Relaxed structures from a DFT study of these cases:
- Al on In's site with added H near the interface of amorphous HfO2 on amorphous In2O3
- Al on In's site near the interface of amorphous HfO2 on amorphous In2O3

They can include metastable forms and reference structures, such as a clean host or a free molecule. Learned potentials proposed many of the starting structures, and made any amorphous part.

A periodic cell (AlHf40In51O158), relaxed in HSE06:
250
Lattice="11 0 0 0 11 0 0 0 26.2338" pbc="T T T"
O 10.885 9.493 0.043
Hf 5.569 5.501 0.323
O 9.527 7.179 0.326
Hf 7.731 8.125 0.251
O 5.789 9.479 0.311
O 10.987 4.531 0.395
O 3.867 6.448 0.503
O 1.041 0.848 0.606
In 1.793 5.655 0.558
In 9.837 0.237 0.673
O 7.725 0.873 0.775
O 2.698 3.661 1.01
O 2.744 9.69 1.136
In 5.713 0.356 1.428
In 4.241 8.288 1.365
In 0.737 2.909 1.472
O 3.767 1.281 1.626
O 6.476 7.144 1.586
O 8.658 9.36 1.702
In 10.753 8.313 1.921
O 9.895 1.961 1.97
In 7.921 2.852 2.034
O 5.537 4.649 2.118
O 1.523 7.185 2.07
In 2.095 0.165 2.472
O 6.077 2.049 2.652
In 4.174 3.102 2.703
O 0.948 4.692 2.913
O 8.192 4.706 3.133
O 0.241 10.13 3.104
O 5.662 10.236 3.313
O 1.33 1.939 3.351
In 6.376 6.082 3.431
O 4.281 7.534 3.37
In 7.562 9.325 3.416
In 10.141 5.353 3.643
In 2.347 6.433 3.791
O 10.103 7.437 3.772
In 10.253 1.51 4.041
O 8.211 2.029 4.086
O 3.429 4.548 4.168
O 7.277 7.632 4.435
O 2.702 10.581 4.548
In 6.299 1.02 4.612
O 4.281 2.1 4.665
In 1.548 3.582 4.706
O 10.379 3.479 4.848
In 4.246 9.095 4.829
O 7.936 10.552 5.008
In 0.816 9.617 5.067
In 8.071 3.786 5.229
O 2.253 8.035 5.263
O 6.291 5.154 5.36
O 1.231 5.571 5.555
O 9.179 5.489 5.707
In 9.005 7.524 5.685
O 10.792 0.568 5.797
In 4.73 3.82 5.829
In 3.164 0.951 6.158
O 6.643 2.55 6.194
O 5.128 10.89 6.213
O 1.643 2.486 6.514
O 10.366 8.96 6.456
O 4.697 8.097 6.606
In 9.069 10.664 6.707
In 10.736 4.747 6.953
In 2.523 6.723 6.967
O 4.142 5.345 7.189
In 5.978 6.443 7.165
O 7.603 7.901 7.179
O 4.159 2.455 7.458
O 1.814 0.046 7.631
Al 0.407 1.514 7.558
O 10.028 2.889 7.669
In 5.975 1.446 7.829
In 5.778 9.428 7.895
O 1.54 5.035 8.128
O 7.455 10.859 8.076
O 10.027 6.35 8.2
O 10.267 0.235 8.384
O 1.619 7.738 8.504
In 2.878 3.607 8.609
O 7.298 5.147 8.572
In 0.421 9.396 8.584
O 4.7 0.028 8.991
In 8.29 7.153 9.04
O 5.937 7.698 9.074
O 1.416 2.139 9.294
In 8.798 3.473 9.347
In 2.667 0.41 9.625
O 6.65 2.381 9.57
In 0.594 6.128 9.602
O 9.605 8.891 9.638
In 8.657 10.831 9.982
O 4.077 4.231 10.124
In 6.075 4.46 10.136
O 10.42 4.463 10.169
O 1.434 9.978 10.433
O 9.345 1.804 10.664
In 5.602 0.829 10.846
O 6.681 10.013 10.776
In 0.365 2.872 11.087
O 7.964 7.306 11.118
In 5.691 8.006 11.131
O 3.63 1.218 11.318
O 7.829 4.23 11.308
O 3.595 7.419 11.253
O 0.5 7.13 11.393
O 1.739 4.618 11.61
O 5.767 5.905 11.669
In 9.723 8.262 11.763
In 2.021 8.578 11.847
In 3.693 5.402 11.924
O 9.049 10.261 12.038
In 8.294 2.578 12.45
O 6.766 1.159 12.475
O 0.965 1.567 12.722
In 7.685 5.875 12.68
O 10.25 3.656 12.91
In 0.236 5.48 12.874
In 3.034 2.274 13.055
O 4.481 3.704 13.102
O 5.841 8.677 13.151
O 0.216 9.035 13.25
In 7.212 10.242 13.202
O 9.524 6.779 13.34
In 10.503 10.979 13.311
O 3.123 9.086 13.53
O 9.279 1.533 14.017
O 3.999 6.083 14.146
O 7.21 3.43 14.184
O 1.643 3.866 14.259
O 6.764 5.978 14.535
O 3.658 1.016 14.595
Hf 0.134 2.634 14.602
O 0.799 6.405 14.676
Hf 4.521 8.089 14.687
O 8.757 9.263 14.661
Hf 5.43 4.308 14.784
In 2.26 10.431 14.815
O 6.909 0.326 15.139
O 0.518 0.53 15.124
Hf 10.457 7.999 15.085
Hf 2.447 5.49 15.493
Hf 7.953 2.179 15.624
O 9.692 3.595 15.671
O 1.2 8.82 15.696
O 6.175 8.384 15.803
O 3.631 3.866 15.936
O 3.867 9.748 16.061
Hf 4.939 0.612 16.184
O 9.251 6.503 16.243
O 5.918 2.578 16.272
O 3.336 7.186 16.3
Hf 7.173 6.815 16.409
Hf 8.1 10.041 16.465
O 9.153 0.797 16.598
O 0.909 2.427 16.613
O 5.739 5.344 16.676
O 10.047 9.323 16.894
Hf 9.404 4.719 17.287
Hf 0.101 0.757 17.4
O 1.756 5.05 17.352
Hf 2.274 8.52 17.363
O 8.046 3.218 17.48
O 6.264 10.69 17.465
O 3.675 1.153 17.623
Hf 2.589 3.121 17.633
O 7.828 8.351 17.743
O 1.526 10.405 17.872
Hf 6.25 3.977 17.988
O 0.678 7.477 18.133
O 7.659 5.605 18.236
O 4.415 3.429 18.558
O 10.624 4.436 18.784
Hf 9.925 8.599 18.81
O 8.498 10.343 18.833
O 1.517 1.661 18.957
O 10.101 1.528 19.052
Hf 6.586 9.655 19.112
O 3.187 9.032 19.18
Hf 2.935 0.141 19.365
Hf 1.219 5.812 19.355
O 5.85 7.827 19.392
O 2.144 3.882 19.625
O 3.15 6.268 19.58
O 9.051 7.181 19.914
O 4.981 10.7 19.914
Hf 0.256 2.907 20.131
O 6.152 4.442 20.08
Hf 7.153 6.376 20.217
O 10.515 9.87 20.255
Hf 8.964 0.561 20.442
Hf 4.107 3.644 20.523
Hf 4.03 7.668 20.508
O 7.229 1.768 20.629
O 0.501 7.395 20.647
O 3.69 1.676 20.786
O 7.198 10.214 21.068
O 0.296 4.881 21.18
O 1.948 10.72 21.222
O 8.437 5.11 21.305
O 9.615 2.436 21.358
Hf 5.639 0.747 21.533
O 5.481 6.633 21.505
Hf 0.856 9.066 21.737
Hf 9.916 6.507 21.845
Hf 7.451 3.469 21.85
O 1.117 2.44 21.992
O 3.21 4.682 21.983
O 7.809 7.555 22.028
O 5.387 2.831 22.148
O 2.791 8.053 22.052
O 9.34 0.079 22.392
O 10.021 8.486 22.655
Hf 2.494 1.046 22.819
O 4.281 10.926 22.756
Hf 8.049 9.525 22.899
Hf 1.336 4.42 23.004
O 6.46 4.767 23.207
O 0.694 6.439 23.178
Hf 10.248 1.741 23.296
Hf 6.456 6.794 23.381
O 8.226 2.75 23.533
O 6.804 0.29 23.556
Hf 4.441 4.371 23.625
O 6.153 8.823 23.649
O 0.842 0.569 23.837
O 3.016 2.794 23.826
O 1.149 9.008 23.843
O 9.287 6.233 23.936
O 10.781 3.608 23.991
O 4.548 6.414 23.973
Hf 2.61 7.288 24.017
O 2.503 5.197 24.5
Hf 5.03 10.293 24.565
Hf 10.471 7.847 24.708
O 8.58 8.974 24.813
O 3.155 0.428 24.893
O 3.505 8.907 24.941
O 9.378 1.089 25.048
Hf 7.45 1.725 25.115
In 9.428 4.658 25.294
O 6.897 6.559 25.406
O 4.98 3.873 25.524
O 5.496 1.115 25.612
O 1.257 7.312 25.609
Hf 1.769 10.108 25.555
In 3.553 2.238 25.897
O 7.871 3.564 26.202

A periodic cell (AlHf40In51O158, charge -1, net moment 1 μB), relaxed in HSE06:
250
Lattice="11 0 0 0 11 0 0 0 26.2338" pbc="T T T"
O 10.877 9.498 0.024
O 9.521 7.144 0.272
Hf 7.723 8.115 0.252
O 5.788 9.456 0.288
O 0.028 4.531 0.401
Hf 5.592 5.505 0.372
O 3.89 6.455 0.493
O 1.053 0.859 0.593
In 1.809 5.675 0.576
In 9.851 0.252 0.662
O 7.754 0.848 0.744
O 2.727 3.671 1.013
O 2.733 9.706 1.099
In 5.755 0.35 1.418
In 4.218 8.303 1.368
In 0.769 2.926 1.503
O 3.802 1.279 1.617
O 6.54 7.103 1.605
O 8.681 9.331 1.675
In 10.763 8.328 1.917
O 9.917 1.959 1.969
In 7.977 2.895 2.078
O 1.533 7.209 2.067
O 5.571 4.638 2.153
In 2.12 0.167 2.468
O 6.143 2.049 2.618
In 4.207 3.088 2.714
O 1.015 4.727 2.935
O 8.332 4.788 2.938
O 0.245 10.159 3.099
O 4.231 7.566 3.333
O 5.735 10.243 3.272
O 1.374 1.948 3.351
In 6.615 5.956 3.443
In 7.596 9.292 3.399
In 10.188 5.356 3.68
In 2.372 6.418 3.794
O 10.101 7.48 3.762
In 10.292 1.485 4.036
O 8.265 2.104 4.142
O 3.467 4.505 4.207
O 7.229 7.633 4.461
O 2.741 10.534 4.487
In 6.39 1.006 4.566
O 4.365 2.044 4.627
O 10.446 3.461 4.825
In 1.572 3.58 4.762
In 4.28 9.037 4.83
In 0.849 9.563 5.044
O 8.062 10.552 4.959
O 2.268 8.006 5.282
O 6.435 5.058 5.399
In 8.277 3.645 5.611
O 1.264 5.558 5.6
O 9.252 5.556 5.67
In 8.992 7.574 5.663
O 10.88 0.523 5.794
In 4.814 3.763 5.814
In 3.285 0.876 6.071
O 5.196 10.745 6.144
O 6.632 2.441 6.199
O 1.698 2.381 6.517
O 10.403 8.934 6.494
O 4.68 7.972 6.611
In 9.121 10.665 6.716
In 2.603 6.684 6.987
In 10.718 4.888 7.062
In 6.014 6.372 7.144
O 4.185 5.239 7.215
O 7.599 7.912 7.188
O 4.195 2.361 7.427
O 9.404 3.241 7.4
Al 0.697 1.177 7.468
O 1.975 10.856 7.532
In 6.014 1.38 7.83
In 5.824 9.355 7.828
O 1.556 4.961 8.139
O 7.522 10.839 8.112
O 10.389 0.217 8.348
O 10.079 6.445 8.37
In 2.892 3.506 8.549
O 7.23 5.204 8.606
O 1.692 7.632 8.571
In 0.376 9.197 8.589
O 4.761 10.946 8.945
In 8.258 7.176 9.083
O 5.955 7.701 9.105
O 1.458 1.984 9.215
In 8.678 3.502 9.33
In 2.722 0.254 9.561
O 6.601 2.402 9.566
In 0.714 6.003 9.734
O 9.561 8.922 9.679
O 10.478 4.277 9.962
In 8.701 10.843 10.001
In 5.997 4.479 10.137
O 4.008 4.137 10.163
O 1.42 9.906 10.383
O 9.297 1.8 10.631
In 5.635 0.828 10.777
O 6.653 10 10.872
In 0.344 2.778 11.036
In 5.637 7.997 11.139
O 7.923 7.314 11.174
O 3.66 1.058 11.265
O 7.799 4.259 11.287
O 3.549 7.41 11.272
O 0.425 7.149 11.436
O 1.649 4.757 11.515
O 5.71 5.887 11.696
In 9.676 8.271 11.809
In 3.632 5.395 11.928
In 1.966 8.571 11.861
O 8.994 10.275 12.083
In 8.269 2.597 12.419
O 6.694 1.229 12.475
O 1.085 1.723 12.735
In 7.644 5.873 12.707
O 10.207 3.664 12.847
In 3.136 2.143 12.937
In 0.212 5.49 12.945
O 4.398 3.708 13.118
In 7.077 10.272 13.122
O 5.791 8.651 13.173
O 0.17 9.017 13.311
O 9.482 6.768 13.399
O 3.088 9.068 13.539
In 10.163 10.78 13.707
O 9.244 1.594 14.015
O 7.169 3.46 14.178
O 3.981 6.089 14.179
O 1.492 4.077 14.283
Hf 0.143 2.663 14.525
O 3.663 0.993 14.577
O 6.719 5.994 14.564
O 0.788 6.494 14.732
Hf 4.495 8.1 14.71
O 8.762 9.346 14.656
Hf 5.379 4.326 14.793
In 2.224 10.443 14.775
O 6.877 0.334 15.131
O 0.502 0.563 15.119
Hf 10.448 7.972 15.142
Hf 2.419 5.524 15.52
Hf 7.924 2.204 15.61
O 9.674 3.597 15.658
O 1.167 8.889 15.726
O 6.177 8.413 15.808
O 3.578 3.871 15.926
O 3.833 9.769 16.064
Hf 4.912 0.623 16.189
O 5.883 2.595 16.266
O 9.201 6.502 16.26
O 3.317 7.223 16.328
Hf 7.129 6.818 16.439
Hf 8.044 10.051 16.491
O 9.137 0.792 16.565
O 0.916 2.456 16.573
O 5.689 5.347 16.696
O 9.987 9.284 16.888
Hf 9.38 4.712 17.275
Hf 0.092 0.818 17.397
O 1.741 5.075 17.376
Hf 2.253 8.566 17.37
O 8.019 3.216 17.473
O 6.233 10.713 17.477
O 3.645 1.165 17.624
Hf 2.564 3.147 17.639
O 7.782 8.359 17.762
O 1.469 10.438 17.907
Hf 6.226 3.979 17.997
O 0.655 7.498 18.118
O 7.629 5.602 18.241
O 4.391 3.435 18.562
O 10.604 4.452 18.773
Hf 9.91 8.613 18.821
O 8.475 10.367 18.812
O 1.493 1.704 18.945
O 10.076 1.564 19.036
Hf 6.562 9.673 19.128
O 3.166 9.073 19.181
Hf 2.913 0.171 19.38
Hf 1.198 5.838 19.354
O 5.821 7.847 19.383
O 2.129 3.912 19.635
O 3.121 6.31 19.572
O 9.022 7.201 19.907
O 4.963 10.716 19.931
Hf 0.236 2.94 20.135
O 6.123 4.455 20.081
Hf 7.128 6.392 20.22
O 10.483 9.902 20.257
Hf 8.952 0.579 20.435
Hf 4.09 3.654 20.533
Hf 4.009 7.699 20.506
O 7.212 1.785 20.619
O 0.465 7.431 20.626
O 3.66 1.694 20.794
O 7.197 10.229 21.059
O 0.274 4.907 21.171
O 1.915 10.752 21.217
O 9.602 2.452 21.345
O 8.419 5.122 21.287
O 5.46 6.661 21.49
Hf 5.639 0.758 21.556
Hf 0.833 9.093 21.737
Hf 7.431 3.484 21.848
Hf 9.891 6.524 21.844
O 1.102 2.472 21.992
O 3.197 4.701 21.98
O 7.791 7.564 22.023
O 2.76 8.085 22.036
O 5.372 2.836 22.149
O 9.328 0.103 22.386
O 10.002 8.505 22.644
O 4.257 10.933 22.747
Hf 2.487 1.074 22.822
Hf 8.04 9.544 22.9
Hf 1.319 4.444 23.007
O 6.435 4.791 23.181
O 0.688 6.465 23.156
Hf 10.234 1.773 23.293
Hf 6.429 6.817 23.379
O 6.782 0.306 23.524
O 8.206 2.745 23.509
Hf 4.422 4.399 23.638
O 6.136 8.845 23.623
O 0.834 0.597 23.831
O 3.008 2.817 23.828
O 1.13 9.032 23.834
O 9.284 6.245 23.916
O 4.517 6.448 23.929
O 10.755 3.646 23.987
Hf 2.59 7.311 24.007
O 2.495 5.217 24.494
Hf 5.022 10.305 24.561
Hf 10.461 7.865 24.7
O 8.564 8.979 24.802
O 3.156 0.456 24.883
O 3.488 8.932 24.913
O 9.384 1.111 25.033
Hf 7.458 1.759 25.131
In 9.444 4.729 25.35
O 6.87 6.564 25.391
O 4.998 3.897 25.522
Hf 1.758 10.141 25.545
O 5.509 1.12 25.604
O 1.249 7.314 25.596
In 3.572 2.25 25.906
O 7.893 3.57 26.193

A periodic cell (AlHHf40In51O158, charge +1), relaxed in r2SCAN:
251
Lattice="11 0 0 0 11 0 0 0 26.2338" pbc="T T T"
O 7.796 3.688 0.007
O 10.879 9.521 0.007
Hf 7.718 8.125 0.215
O 9.543 7.153 0.252
O 5.814 9.432 0.316
Hf 5.724 5.412 0.364
O 0.002 4.593 0.452
In 1.863 5.673 0.484
O 3.995 6.368 0.475
O 1.051 0.875 0.598
In 9.832 0.266 0.663
O 7.73 0.925 0.772
O 2.721 3.681 1.022
O 2.73 9.71 1.101
In 4.171 8.252 1.282
In 5.735 0.333 1.425
In 0.762 2.946 1.487
O 3.79 1.275 1.616
O 6.679 7.035 1.616
O 8.691 9.385 1.622
In 10.786 8.321 1.852
O 9.915 1.999 1.967
O 1.595 7.225 2.013
In 7.937 2.864 2.097
O 5.584 4.58 2.167
In 2.115 0.175 2.46
O 6.118 2.004 2.687
In 4.189 3.062 2.729
O 1.015 4.758 2.983
O 0.226 10.18 3.09
O 8.237 4.686 3.158
O 4.312 7.472 3.287
In 7.585 9.226 3.317
O 5.71 10.2 3.295
O 1.388 1.967 3.36
In 6.477 5.973 3.477
In 10.147 5.377 3.637
In 2.398 6.381 3.734
O 10.027 7.513 3.695
In 10.323 1.466 4.015
O 8.285 1.973 4.169
O 3.48 4.492 4.228
O 7.103 7.659 4.493
O 2.75 10.507 4.476
In 6.395 0.938 4.59
O 4.339 2.003 4.652
O 10.424 3.48 4.827
In 1.561 3.582 4.789
In 4.33 9.002 4.764
In 0.848 9.536 5.015
O 8.043 10.389 4.982
O 2.291 7.99 5.194
O 6.393 5.052 5.442
In 8.266 3.658 5.516
O 1.298 5.568 5.646
O 9.218 5.63 5.65
In 8.91 7.65 5.609
O 10.894 0.507 5.792
In 4.808 3.712 5.835
In 3.263 0.833 6.073
O 6.644 2.42 6.204
O 5.196 10.701 6.167
O 1.698 2.364 6.537
O 10.413 8.901 6.489
O 4.648 7.912 6.585
In 9.121 10.665 6.701
In 2.666 6.715 6.923
In 10.685 4.989 6.987
In 5.998 6.328 7.179
O 7.587 7.893 7.22
O 4.136 5.172 7.267
O 4.183 2.3 7.448
O 9.404 3.28 7.375
Al 0.679 1.163 7.467
O 1.946 10.821 7.543
In 6 1.331 7.828
In 5.814 9.31 7.829
O 7.508 10.809 8.096
O 1.435 4.835 8.211
O 10.359 0.217 8.344
O 10.12 6.383 8.497
O 1.738 7.635 8.511
In 2.913 3.497 8.552
O 7.222 5.17 8.604
In 0.371 9.191 8.572
O 4.746 10.904 8.967
H 0.1 3.897 9.123
In 8.269 7.14 9.102
O 5.901 7.644 9.102
O 1.415 1.96 9.23
In 8.577 3.404 9.269
In 2.71 0.23 9.571
O 6.581 2.376 9.565
O 9.558 8.892 9.667
In 0.871 6.088 9.759
O 10.526 4.09 9.887
In 8.654 10.791 10.004
O 3.996 4.128 10.184
In 5.984 4.475 10.166
O 1.388 9.883 10.384
O 9.27 1.756 10.614
In 5.594 0.803 10.812
O 6.66 9.986 10.849
In 0.315 2.569 11.11
In 5.625 7.983 11.147
O 7.856 4.259 11.227
O 7.897 7.305 11.18
O 3.508 7.392 11.239
O 3.61 1.093 11.272
O 1.631 4.746 11.465
O 0.424 7.145 11.454
O 5.706 5.872 11.723
In 9.664 8.253 11.823
In 1.96 8.585 11.915
In 3.619 5.389 11.97
O 9.004 10.267 12.079
In 8.253 2.594 12.418
O 6.685 1.217 12.484
In 7.635 5.851 12.736
O 1.053 1.555 12.8
O 10.242 3.603 12.773
In 0.214 5.453 12.945
In 3.096 2.175 12.99
O 4.431 3.694 13.112
O 5.805 8.635 13.169
In 7.101 10.258 13.164
O 0.188 8.997 13.311
O 9.482 6.733 13.395
O 3.125 9.077 13.556
In 10.213 10.792 13.68
O 9.249 1.592 14.013
O 7.197 3.514 14.147
O 1.536 4.003 14.22
O 3.963 6.086 14.157
O 3.666 0.998 14.59
Hf 0.139 2.635 14.578
O 6.68 6.039 14.58
O 0.774 6.449 14.734
Hf 4.521 8.096 14.731
O 8.783 9.349 14.652
Hf 5.379 4.333 14.806
In 2.233 10.447 14.806
O 6.885 0.347 15.125
O 0.489 0.545 15.177
Hf 10.459 7.974 15.163
Hf 2.42 5.517 15.524
Hf 7.925 2.218 15.603
O 9.685 3.64 15.616
O 1.194 8.851 15.718
O 6.206 8.457 15.814
O 3.573 3.864 15.917
O 3.852 9.761 16.082
Hf 4.918 0.63 16.199
O 5.89 2.615 16.238
O 9.207 6.529 16.254
O 3.341 7.198 16.331
Hf 7.135 6.841 16.458
Hf 8.055 10.07 16.496
O 9.128 0.827 16.57
O 0.896 2.464 16.588
O 5.686 5.362 16.713
O 10.019 9.342 16.89
Hf 9.395 4.732 17.268
Hf 0.084 0.799 17.42
O 1.727 5.073 17.367
Hf 2.273 8.549 17.381
O 8.035 3.235 17.453
O 6.246 10.739 17.483
O 3.647 1.183 17.623
Hf 2.561 3.144 17.652
O 7.817 8.375 17.764
O 1.493 10.433 17.888
Hf 6.239 3.992 18.006
O 0.655 7.498 18.1
O 7.651 5.616 18.24
O 4.394 3.455 18.552
O 10.598 4.466 18.78
Hf 9.925 8.633 18.819
O 8.481 10.392 18.816
O 10.059 1.591 19.044
O 1.482 1.7 18.951
Hf 6.568 9.693 19.136
O 3.168 9.076 19.189
Hf 2.916 0.177 19.379
Hf 1.196 5.846 19.355
O 5.828 7.858 19.353
O 3.131 6.301 19.549
O 2.123 3.915 19.638
O 9.046 7.211 19.901
O 4.96 10.74 19.919
Hf 0.226 2.952 20.142
O 6.133 4.471 20.079
Hf 7.142 6.41 20.202
O 10.499 9.929 20.246
Hf 8.939 0.61 20.44
Hf 4.09 3.685 20.528
Hf 4.02 7.693 20.489
O 7.204 1.812 20.606
O 0.491 7.445 20.614
O 3.664 1.721 20.788
O 7.189 10.257 21.067
O 0.275 4.925 21.181
O 1.921 10.779 21.215
O 8.424 5.147 21.287
O 9.577 2.5 21.361
Hf 5.623 0.793 21.544
O 5.474 6.662 21.47
Hf 0.846 9.115 21.713
Hf 7.446 3.505 21.846
Hf 9.899 6.543 21.832
O 1.083 2.484 22.002
O 3.189 4.728 21.984
O 7.794 7.604 21.999
O 2.782 8.104 22.02
O 5.369 2.865 22.157
O 9.331 0.137 22.393
O 10.015 8.534 22.625
O 4.258 10.942 22.745
Hf 2.47 1.086 22.828
Hf 8.053 9.568 22.894
Hf 1.317 4.459 23.016
O 6.447 4.809 23.193
O 0.691 6.489 23.169
Hf 10.226 1.808 23.31
Hf 6.44 6.835 23.352
O 6.788 0.35 23.541
O 8.206 2.808 23.542
Hf 4.436 4.414 23.626
O 6.155 8.865 23.639
O 2.992 2.838 23.824
O 1.159 9.069 23.805
O 0.818 0.626 23.859
O 9.273 6.281 23.895
O 4.517 6.468 23.885
O 10.762 3.678 24.025
Hf 2.615 7.337 23.975
O 2.494 5.239 24.521
Hf 5.031 10.324 24.547
Hf 10.479 7.887 24.67
O 8.596 9.014 24.793
O 3.151 0.456 24.873
O 3.519 8.922 24.943
O 9.354 1.161 25.055
Hf 7.424 1.8 25.126
In 9.421 4.781 25.364
O 6.886 6.582 25.365
O 5.011 3.863 25.503
Hf 1.759 10.141 25.532
O 5.495 1.112 25.622
O 1.282 7.38 25.591
In 3.552 2.256 25.896

A periodic cell (AlHHf40In51O158, charge +1), relaxed in r2SCAN:
251
Lattice="11 0 0 0 11 0 0 0 26.2338" pbc="T T T"
O 10.883 9.514 0.024
Hf 7.721 8.158 0.211
Hf 5.595 5.484 0.312
O 9.524 7.176 0.28
O 5.83 9.499 0.274
O 10.966 4.596 0.438
In 1.81 5.695 0.53
O 3.896 6.449 0.505
O 1.054 0.855 0.6
In 9.835 0.262 0.655
O 7.718 0.913 0.766
O 2.697 3.692 1.01
O 2.771 9.68 1.139
In 5.709 0.369 1.404
In 4.301 8.294 1.367
In 0.744 2.936 1.461
O 3.759 1.289 1.61
O 6.487 7.201 1.607
O 8.678 9.38 1.658
O 9.899 2.005 1.941
In 10.74 8.338 1.893
In 7.908 2.872 2.021
O 5.546 4.643 2.11
O 1.51 7.217 2.069
In 2.102 0.168 2.466
O 6.069 2.053 2.655
In 4.163 3.099 2.701
O 0.976 4.725 2.947
O 8.171 4.717 3.144
O 0.2 10.184 3.111
In 7.546 9.269 3.349
O 5.645 10.201 3.264
O 1.342 1.954 3.35
In 6.301 6.088 3.447
O 4.301 7.467 3.379
In 10.125 5.37 3.602
O 10.024 7.471 3.737
In 2.347 6.415 3.776
In 10.265 1.472 4
O 8.22 1.988 4.064
O 3.452 4.522 4.193
O 7.155 7.655 4.485
O 2.706 10.552 4.512
In 6.318 0.972 4.575
O 4.295 2.034 4.658
In 1.542 3.578 4.731
O 10.357 3.488 4.833
In 4.272 9.053 4.832
O 7.951 10.481 4.976
In 0.818 9.602 5.061
In 8.103 3.76 5.22
O 2.26 8.03 5.245
O 6.3 5.106 5.371
O 1.268 5.575 5.593
In 8.939 7.572 5.638
O 9.162 5.533 5.72
O 10.794 0.574 5.803
In 4.75 3.745 5.831
In 3.159 0.897 6.124
O 6.673 2.491 6.19
O 5.139 10.765 6.174
O 1.66 2.463 6.529
O 10.37 8.927 6.472
O 4.649 7.957 6.621
In 9.064 10.651 6.691
In 10.728 4.831 6.935
In 2.613 6.717 6.958
In 6.003 6.341 7.177
O 7.596 7.877 7.214
O 4.147 5.217 7.257
Al 0.399 1.475 7.517
O 4.168 2.345 7.457
O 10.043 2.897 7.644
O 1.799 10.982 7.583
In 5.978 1.339 7.784
In 5.797 9.312 7.881
O 7.46 10.792 8.085
O 1.522 4.966 8.172
O 10.262 0.215 8.378
O 10.11 6.31 8.367
O 7.315 5.076 8.544
O 1.704 7.723 8.511
In 2.916 3.557 8.586
In 0.401 9.328 8.559
O 4.711 10.923 8.953
In 8.317 7.102 9.073
O 5.929 7.582 9.095
H 10.997 3.893 9.172
O 1.405 2.088 9.295
In 8.665 3.31 9.263
O 6.649 2.34 9.522
In 2.666 0.329 9.559
In 0.798 6.145 9.698
O 9.6 8.852 9.657
O 10.513 4.205 9.957
In 8.682 10.775 9.99
In 6.061 4.458 10.139
O 4.069 4.133 10.177
O 1.401 9.942 10.411
O 9.333 1.749 10.654
In 5.61 0.771 10.781
O 6.673 9.95 10.798
In 5.67 7.951 11.144
In 0.377 2.678 11.166
O 7.886 4.226 11.228
O 7.945 7.261 11.153
O 3.548 7.386 11.239
O 3.636 1.121 11.258
O 1.665 4.703 11.478
O 0.468 7.133 11.451
O 5.75 5.848 11.713
In 9.694 8.243 11.809
In 3.656 5.376 11.948
In 2 8.598 11.882
O 9.011 10.248 12.067
In 8.274 2.568 12.421
O 6.704 1.184 12.453
In 7.681 5.821 12.726
O 1.075 1.57 12.828
O 10.253 3.628 12.813
In 3.126 2.166 12.992
In 0.259 5.464 12.952
O 4.449 3.693 13.118
O 5.83 8.626 13.161
In 7.125 10.245 13.17
O 0.216 8.999 13.299
O 9.514 6.74 13.392
O 3.143 9.077 13.549
In 10.248 10.798 13.646
O 9.271 1.583 14.018
O 7.208 3.48 14.144
O 1.55 4.01 14.246
O 3.997 6.084 14.163
O 3.687 0.987 14.59
Hf 0.158 2.636 14.591
O 6.732 6.009 14.575
O 8.807 9.355 14.647
O 0.806 6.459 14.74
Hf 4.533 8.095 14.724
Hf 5.404 4.325 14.803
In 2.246 10.441 14.803
O 6.901 0.342 15.123
O 0.501 0.535 15.186
Hf 10.478 7.976 15.155
Hf 2.448 5.514 15.529
Hf 7.944 2.211 15.612
O 9.693 3.63 15.632
O 1.209 8.85 15.724
O 6.227 8.444 15.8
O 3.595 3.856 15.922
O 3.867 9.758 16.083
Hf 4.934 0.625 16.201
O 5.909 2.609 16.247
O 9.232 6.526 16.257
O 3.364 7.2 16.335
Hf 7.157 6.831 16.447
Hf 8.072 10.061 16.491
O 9.141 0.817 16.579
O 0.91 2.46 16.596
O 5.705 5.361 16.707
O 10.032 9.33 16.894
Hf 9.408 4.729 17.276
Hf 0.1 0.788 17.417
O 1.755 5.073 17.376
Hf 2.292 8.545 17.385
O 8.048 3.23 17.467
O 6.261 10.725 17.478
O 3.66 1.177 17.624
Hf 2.579 3.138 17.651
O 7.822 8.366 17.766
O 1.51 10.424 17.894
Hf 6.252 3.991 18.005
O 0.677 7.495 18.119
O 7.663 5.615 18.242
O 4.408 3.453 18.555
O 10.617 4.462 18.784
Hf 9.938 8.624 18.821
O 8.492 10.379 18.818
O 10.074 1.579 19.042
O 1.495 1.69 18.954
Hf 6.578 9.681 19.131
O 3.179 9.056 19.206
Hf 2.926 0.167 19.378
Hf 1.215 5.84 19.364
O 5.838 7.848 19.38
O 2.135 3.904 19.642
O 3.156 6.275 19.58
O 9.067 7.196 19.903
O 4.97 10.736 19.907
Hf 0.239 2.943 20.14
O 6.145 4.472 20.082
Hf 7.154 6.405 20.207
O 10.51 9.914 20.253
Hf 8.947 0.603 20.433
Hf 4.095 3.686 20.525
Hf 4.033 7.678 20.515
O 7.21 1.804 20.6
O 0.512 7.434 20.639
O 3.675 1.717 20.781
O 7.19 10.249 21.063
O 0.288 4.92 21.187
O 1.936 10.763 21.218
O 8.432 5.143 21.301
O 9.585 2.494 21.353
Hf 5.621 0.789 21.53
O 5.488 6.647 21.507
Hf 0.858 9.106 21.73
Hf 7.456 3.495 21.838
Hf 9.91 6.539 21.838
O 1.092 2.474 22
O 3.198 4.727 21.992
O 7.806 7.603 21.994
O 2.797 8.075 22.052
O 5.376 2.864 22.152
O 9.331 0.128 22.383
O 10.022 8.531 22.64
O 4.265 10.941 22.739
Hf 2.471 1.07 22.83
Hf 8.052 9.562 22.886
Hf 1.323 4.453 23.022
O 6.469 4.785 23.215
O 0.667 6.472 23.204
Hf 10.235 1.79 23.298
Hf 6.49 6.809 23.372
O 6.795 0.329 23.536
O 8.217 2.787 23.528
Hf 4.449 4.398 23.618
O 6.166 8.84 23.647
O 0.818 0.607 23.842
O 2.996 2.826 23.823
O 1.167 9.051 23.823
O 9.232 6.289 23.901
O 10.764 3.661 24.017
O 4.566 6.437 23.967
Hf 2.635 7.319 24.009
O 2.495 5.235 24.522
Hf 5.037 10.317 24.543
Hf 10.479 7.883 24.684
O 8.594 9.026 24.801
O 3.142 0.434 24.88
O 3.535 8.916 24.938
O 9.361 1.132 25.042
Hf 7.432 1.771 25.102
In 9.403 4.75 25.323
O 6.909 6.571 25.408
O 4.973 3.881 25.516
O 5.483 1.141 25.595
O 1.282 7.391 25.61
Hf 1.785 10.095 25.564
In 3.529 2.252 25.886
O 7.82 3.632 26.198
